Relaxed structures: Fm-3m Co2MnGe(110) on Fddd Sc2Se3(001)

2 cells of Co2MnGe(110) on 1 of Sc2Se3(001), with [1-12] along [110]; the film is strained by −4.1% and −4.4% in the plane and +4.7% along its normal. The learned potential PET-MAD placed the film on the substrate, for up to three pairs of terminations. DFT then relaxed up to 6 Å on each side of the interface, with the rest of the substrate held and the rest of the film rigid, and the same atoms of each slab alone.

The interface (24 Co, 12 Ge, 12 Mn, 16 Sc and 24 Se atoms), relaxed in r2SCAN+rVV10:
88
Lattice="6.6451 0 0 2.197 6.2713 0 0 0 48" pbc="T T F"
Se 2.344 1.654 7.222
Se 6.494 4.615 7.22
Sc 4.418 3.141 7.594
Sc 3.322 0.005 9.088
Sc 7.741 3.138 9.079
Se 5.552 1.521 9.228
Se 3.286 4.755 9.231
Se 2.226 1.606 11.038
Se 6.619 4.666 11.038
Sc 4.42 3.136 11.131
Se 5.53 1.603 13.01
Sc 1.099 3.136 12.987
Se 3.312 4.668 13.01
Sc 0 0 14.87
Se 2.2 1.583 14.897
Sc 4.421 3.136 14.924
Se 6.643 4.688 14.897
Se 5.566 1.554 16.783
Sc 1.099 3.136 16.807
Se 3.276 4.718 16.783
Sc 0 0 18.738
Se 2.178 1.582 18.761
Se 6.664 4.689 18.761
Sc 3.322 0 20.62
Se 5.544 1.552 20.648
Se 3.298 4.719 20.648
Sc 1.099 3.136 20.675
Se 2.213 1.532 22.534
Se 6.629 4.739 22.534
Sc 0 0 22.558
Sc 3.322 0 24.434
Se 5.527 1.547 24.509
Se 3.314 4.726 24.509
Sc 4.421 3.137 26.324
Sc 6.645 0.001 26.358
Se 2.196 1.606 26.364
Se 6.646 4.667 26.364
Sc 3.322 0.001 28.099
Se 5.557 1.598 28.35
Se 3.282 4.676 28.35
Mn 6.644 0.002 30.187
Mn 4.42 3.138 30.195
Co 4.409 0.774 30.356
Ge 2.198 1.584 30.368
Co 6.653 2.366 30.391
Co 2.186 3.91 30.391
Ge 6.641 4.691 30.369
Co 4.43 5.501 30.356
Mn 3.321 0.002 32.406
Co 1.092 0.774 32.366
Ge 5.536 1.573 32.418
Co 3.329 2.361 32.368
Mn 7.742 3.138 32.41
Co 5.51 3.915 32.368
Ge 3.303 4.703 32.418
Co 7.747 5.502 32.366
Ge 2.208 1.57 34.441
Ge 6.63 4.706 34.441
Mn 6.643 0.002 34.458
Co 4.418 0.781 34.456
Co 6.644 2.36 34.459
Mn 4.419 3.138 34.458
Co 2.194 3.917 34.459
Co 4.42 5.495 34.456
Mn 3.32 0.003 36.518
Co 1.103 0.787 36.518
Ge 5.531 1.571 36.518
Co 3.313 2.355 36.518
Mn 7.741 3.139 36.518
Co 5.524 3.923 36.518
Ge 3.307 4.707 36.518
Co 7.734 5.49 36.518
Mn 6.643 0.003 38.616
Co 4.425 0.787 38.616
Ge 2.208 1.571 38.616
Co 6.636 2.355 38.616
Mn 4.419 3.139 38.616
Co 2.201 3.923 38.616
Ge 6.629 4.707 38.616
Co 4.412 5.49 38.616
Mn 3.32 0.003 40.714
Co 1.103 0.787 40.714
Ge 5.531 1.571 40.714
Co 3.313 2.355 40.714
Mn 7.741 3.139 40.714
Co 5.524 3.923 40.714
Ge 3.307 4.707 40.714
Co 7.734 5.49 40.714

The strained slab of Fm-3m Co2MnGe(110) alone (24 Co, 12 Ge and 12 Mn atoms), relaxed in r2SCAN+rVV10:
48
Lattice="6.6451 0 0 2.197 6.2713 0 0 0 24" pbc="T T F"
Mn 6.637 0.007 6.775
Ge 2.203 1.575 6.794
Mn 4.413 3.143 6.775
Ge 6.624 4.711 6.794
Co 4.38 0.763 6.953
Co 6.671 2.388 6.953
Co 2.156 3.898 6.953
Co 4.447 5.523 6.953
Co 1.093 0.788 8.929
Ge 5.525 1.575 8.917
Co 3.312 2.362 8.929
Co 5.514 3.924 8.929
Ge 3.301 4.711 8.917
Co 7.734 5.498 8.929
Mn 3.315 0.007 8.957
Mn 7.736 3.143 8.957
Mn 6.637 0.007 10.989
Co 4.418 0.79 10.998
Ge 2.203 1.575 10.98
Co 6.632 2.36 10.998
Mn 4.413 3.143 10.989
Co 2.194 3.926 10.998
Ge 6.624 4.711 10.98
Co 4.409 5.496 10.998
Mn 3.315 0.007 13.049
Co 1.098 0.791 13.049
Ge 5.525 1.575 13.049
Co 3.308 2.359 13.049
Mn 7.736 3.143 13.049
Co 5.519 3.927 13.049
Ge 3.301 4.711 13.049
Co 7.729 5.495 13.049
Mn 6.637 0.007 15.147
Co 4.42 0.791 15.147
Ge 2.203 1.575 15.147
Co 6.631 2.359 15.147
Mn 4.413 3.143 15.147
Co 2.196 3.927 15.147
Ge 6.624 4.711 15.147
Co 4.407 5.495 15.147
Mn 3.315 0.007 17.245
Co 1.098 0.791 17.245
Ge 5.525 1.575 17.245
Co 3.308 2.359 17.245
Mn 7.736 3.143 17.245
Co 5.519 3.927 17.245
Ge 3.301 4.711 17.245
Co 7.729 5.495 17.245
